Relaxed structures from a DFT study of the aqueous equilibrium [Cu(H2O)4]⁺ + CHN4⁻ ⇌ [Cu(CHN4)(H2O)2] + 2 H2O; ligand, in any protonation state: tetrazolate

They can include metastable forms and fragments. Learned potentials proposed many of the starting structures.

A dissolved species (1 C, 1 Cu, 5 H, 4 N and 2 O atoms, singlet), relaxed in B3LYP-D4 in a continuum of water:
13
pbc="F F F"
Cu -0.566 0.063 -0.876
C -0.711 -1.55 1.646
N -0.21 -0.574 0.876
N 0.751 0.014 1.614
N 0.817 -0.584 2.768
N -0.088 -1.574 2.823
H -1.513 -2.22 1.342
O 1.203 1.85 -0.482
O -1.127 0.584 -2.662
H 1.333 1.381 0.373
H 1.996 1.645 -1.001
H -0.475 1.097 -3.168
H -1.412 -0.134 -3.252

A dissolved species (1 C, 1 Cu, 3 H, 4 N and 1 O atoms, singlet), relaxed in B3LYP-D4 in a continuum of water:
10
pbc="F F F"
Cu -0.366 -1.002 0.343
C 0.532 1.745 -0.164
N 0.276 0.495 -0.586
N 0.582 0.476 -1.899
N 0.998 1.661 -2.237
N 0.981 2.485 -1.172
H 0.388 2.087 0.859
O -1.023 -2.559 1.253
H -0.455 -2.907 1.963
H -1.912 -2.481 1.64

A dissolved species (1 C, 1 Cu, 3 H, 4 N and 1 O atoms, singlet), relaxed in B3LYP-D4 in a continuum of water:
10
pbc="F F F"
Cu 0.733 0.154 1.713
C -0.873 -0.301 -0.688
N 0.198 0.216 -0.101
N 0.919 0.845 -1.065
N 0.326 0.724 -2.196
N -0.788 0.015 -1.981
H -1.673 -0.873 -0.222
O 1.247 0.17 3.478
H 1.341 -0.737 3.807
H -1.431 -0.212 -2.745

A dissolved species (1 C, 1 Cu, 3 H, 4 N and 1 O atoms, singlet), relaxed in B3LYP-D4 in a continuum of water:
10
pbc="F F F"
Cu -0.425 -0.801 0.629
C 0.886 1.606 -0.423
N 0.315 0.404 -0.604
N 0.361 0.165 -1.93
N 0.933 1.182 -2.506
N 1.276 2.107 -1.59
H 1.005 2.089 0.546
O -1.126 -2.035 1.922
H -1.958 -1.773 2.353
H -1.267 -2.944 1.603

A dissolved species (1 C, 1 Cu, 5 H, 4 N and 2 O atoms, singlet), relaxed in B3LYP-D4 in a continuum of water:
13
pbc="F F F"
Cu -0.573 0.048 -0.884
C -0.715 -1.568 1.634
N -0.217 -0.588 0.867
N 0.738 0.006 1.608
N 0.803 -0.592 2.762
N -0.096 -1.588 2.814
H -1.512 -2.242 1.327
O 1.201 1.864 -0.455
O -1.115 0.59 -2.667
H 1.312 1.374 0.391
H 1.993 1.65 -0.971
H -0.483 1.165 -3.131
H -1.337 -0.119 -3.294

A dissolved species (1 C, 1 Cu, 3 H, 4 N and 1 O atoms, singlet), relaxed in B3LYP-D4 in a continuum of water:
10
pbc="F F F"
Cu -0.122 0.524 -0.981
C -0.16 -1.092 1.465
N 0.269 -0.026 0.768
N 1.103 0.645 1.588
N 1.163 0.003 2.719
N 0.383 -1.093 2.678
H -0.851 -1.838 1.079
O -0.534 1.128 -2.758
H 0.132 0.93 -3.439
H -1.382 0.818 -3.12

A dissolved species with 12 outer waters (1 C, 1 Cu, 29 H, 4 N and 14 O atoms, singlet), relaxed in B3LYP-D4 in a continuum of water:
49
pbc="F F F"
Cu -2.627 -0.784 -1.776
C -3.468 -1.569 0.955
N -2.574 -1.523 -0.044
N -1.419 -1.969 0.475
N -1.61 -2.26 1.726
N -2.884 -2.023 2.061
H -4.511 -1.272 0.866
O -0.6 1.453 -0.696
O -2.63 0.022 -3.496
H -0.09 0.611 -0.713
H -0.605 1.742 -1.63
H -1.84 0.626 -3.608
H -2.622 -0.618 -4.259
O 1.981 -0.054 1.841
H 1.454 -0.564 2.508
H 1.598 0.85 1.788
O -1.037 -0.602 5.547
H -1.192 0.348 5.435
H -1.898 -1.032 5.311
O 0.537 -1.657 3.509
H -0.173 -1.987 2.912
H 0.042 -1.236 4.252
O 3.667 2.588 0.051
H 2.757 2.622 0.425
H 4.089 1.825 0.51
O 1.095 2.493 1.14
H 0.419 2.248 0.455
H 0.699 3.194 1.678
O 0.957 -0.915 -0.575
H 1.411 -0.647 0.261
H 0.179 -1.44 -0.272
O -0.499 1.596 -3.527
H -0.331 2.256 -4.216
H 0.33 1.04 -3.455
O -2.686 -1.744 -5.514
H -1.865 -2.257 -5.582
H -2.786 -1.326 -6.385
O 4.639 0.35 1.433
H 4.961 -0.337 0.829
H 3.71 0.087 1.648
O 1.65 0.065 -3.087
H 1.426 -0.324 -2.211
H 2.373 0.713 -2.899
O -3.313 -1.947 4.805
H -3.256 -1.993 3.813
H -4.148 -1.492 4.991
O 3.626 1.92 -2.584
H 3.448 2.738 -3.072
H 3.62 2.186 -1.626

A dissolved species with 12 outer waters (1 C, 1 Cu, 27 H, 4 N and 13 O atoms, singlet), relaxed in B3LYP-D4 in a continuum of water:
46
pbc="F F F"
Cu -0.658 -0.369 2.664
C 2.281 -0.543 2.356
N 1.077 -0.076 1.992
N 1.284 0.645 0.879
N 2.548 0.612 0.591
N 3.205 -0.125 1.494
H 2.464 -1.171 3.225
O -2.424 -0.717 3.284
H -3.087 -0.223 2.726
H -2.634 -1.687 3.136
O -2.791 -3.274 2.666
H -3.715 -3.533 2.534
H -2.409 -3.178 1.754
O -0.838 1.526 -3.13
H 0.035 1.093 -3.284
H -0.866 1.701 -2.163
O 5.891 -0.525 0.896
H 6.411 0.124 1.394
H 4.95 -0.379 1.185
O -1.598 -2.758 0.288
H -1.703 -3.388 -0.441
H -1.964 -1.901 -0.052
O 1.612 0.312 -3.587
H 2.334 0.654 -2.995
H 1.562 -0.637 -3.398
O -4.011 0.594 1.573
H -3.682 0.202 0.722
H -4.976 0.503 1.57
O -2.642 -0.379 -0.537
H -2.883 -0.395 -1.494
H -1.976 0.355 -0.474
O 5.978 0.008 -1.8
H 5.989 -0.85 -2.25
H 5.977 -0.21 -0.833
O -2.911 -0.245 -3.281
H -3.679 0.233 -3.628
H -2.163 0.409 -3.315
O 3.531 1.336 -1.952
H 4.398 0.868 -1.983
H 3.196 1.15 -1.042
O -0.947 1.754 -0.357
H -1.434 2.27 0.328
H -0.117 1.43 0.074
O -2.484 2.906 1.63
H -2.984 3.699 1.384
H -3.147 2.178 1.652

A dissolved species with 12 outer waters (1 C, 1 Cu, 31 H, 4 N and 15 O atoms, singlet), relaxed in B3LYP-D4 in a continuum of water:
52
pbc="F F F"
Cu -1.064 -0.331 -0.693
C -1.418 -1.953 1.819
N -0.684 -1.253 0.946
N 0.544 -1.179 1.482
N 0.543 -1.806 2.625
N -0.668 -2.304 2.867
H -2.47 -2.195 1.689
O 1.49 1.55 1.315
O -0.712 -0.051 -2.642
H 1.247 0.599 1.293
H 1.936 1.717 0.453
H -1.105 0.806 -2.942
H 0.273 -0.013 -2.788
O -2.311 1.479 -0.428
H -1.862 2.033 0.264
H -2.27 1.97 -1.276
O -2.282 2.096 -3.122
H -3.094 1.553 -3.318
H -2.269 2.826 -3.759
O -4.737 0.22 -0.614
H -3.915 0.726 -0.408
H -5.464 0.766 -0.278
O -0.954 2.761 1.515
H -0.845 3.719 1.421
H -0.041 2.383 1.44
O 2.647 -1.713 -0.509
H 1.972 -1.485 0.163
H 2.36 -1.243 -1.32
O 1.947 -0.058 -2.718
H 2.334 0.713 -2.229
H 2.446 -0.129 -3.546
O -1.239 -3.746 5.203
H -1.047 -3.22 4.385
H -1.38 -3.082 5.894
O -4.34 0.359 -3.377
H -3.802 -0.445 -3.565
H -4.572 0.283 -2.422
O 3.001 -1.565 3.95
H 2.099 -1.711 3.565
H 2.858 -1.482 4.905
O 2.972 1.809 -1.037
H 3.353 2.659 -1.304
H 3.714 1.282 -0.632
O 3.841 0.807 2.749
H 3.013 1.172 2.368
H 3.556 -0.019 3.208
O -2.579 -1.786 -3.757
H -1.806 -1.263 -3.444
H -2.379 -2.006 -4.68
O 4.664 0.086 0.187
H 4.03 -0.639 -0.025
H 4.47 0.307 1.13
